Relaxed structures: K2SnTeO6

In K2SnTeO6, every K atom was replaced by Na, Rb or Cs. Each began in the structure of K2SnTeO6, and the atoms and the lattice relaxed within its symmetry.

Na2SnTeO6 (R3), relaxed in PBEsol:
{"group": "R3", "cell": {"a": 5.359, "c": 15.912}, "sites": [["Na", "3a", 0, 0, 0.7205], ["Na", "3a", 0, 0, 0.9967], ["O", "9b", 0.007, 0.6165, 0.9309], ["O", "9b", 0.029, 0.3917, 0.7893], ["Sn", "3a", 0, 0, 0.5186], ["Te", "3a", 0, 0, 0.1981]]}

Rb2SnTeO6 (R3), relaxed in PBEsol:
{"group": "R3", "cell": {"a": 5.482, "c": 19.221}, "sites": [["O", "9b", 0.0138, 0.6024, 0.9196], ["O", "9b", 0.0218, 0.4097, 0.8], ["Rb", "3a", 0, 0, 0.72], ["Rb", "3a", 0, 0, 0.9975], ["Sn", "3a", 0, 0, 0.5239], ["Te", "3a", 0, 0, 0.1946]]}

Cs2SnTeO6 (R3), relaxed in PBEsol:
{"group": "R3", "cell": {"a": 5.502, "c": 21.941}, "sites": [["Cs", "3a", 0, 0, 0.7334], ["Cs", "3a", 0, 0, 0.9862], ["O", "9b", 0.0165, 0.6034, 0.9119], ["O", "9b", 0.019, 0.4141, 0.8069], ["Sn", "3a", 0, 0, 0.5256], ["Te", "3a", 0, 0, 0.1932]]}

Rb2SnTeO6 (R3), held on the lattice of K2SnTeO6, relaxed in r2SCAN:
{"group": "R3", "cell": {"a": 5.428, "c": 18.211}, "sites": [["O", "9b", 0.0137, 0.5998, 0.9222], ["O", "9b", 0.0224, 0.4083, 0.7981], ["Rb", "3a", 0, 0, 0.7158], ["Rb", "3a", 0, 0, 0.9996], ["Sn", "3a", 0, 0, 0.523], ["Te", "3a", 0, 0, 0.1953]]}

Rb2SnTeO6 (R3), held on the lattice of K2SnTeO6, relaxed in PBEsol:
{"group": "R3", "cell": {"a": 5.445, "c": 18.134}, "sites": [["O", "9b", 0.0128, 0.5983, 0.9232], ["O", "9b", 0.0222, 0.409, 0.7972], ["Rb", "3a", 0, 0, 0.7165], ["Rb", "3a", 0, 0, 0.9988], ["Sn", "3a", 0, 0, 0.5229], ["Te", "3a", 0, 0, 0.1954]]}
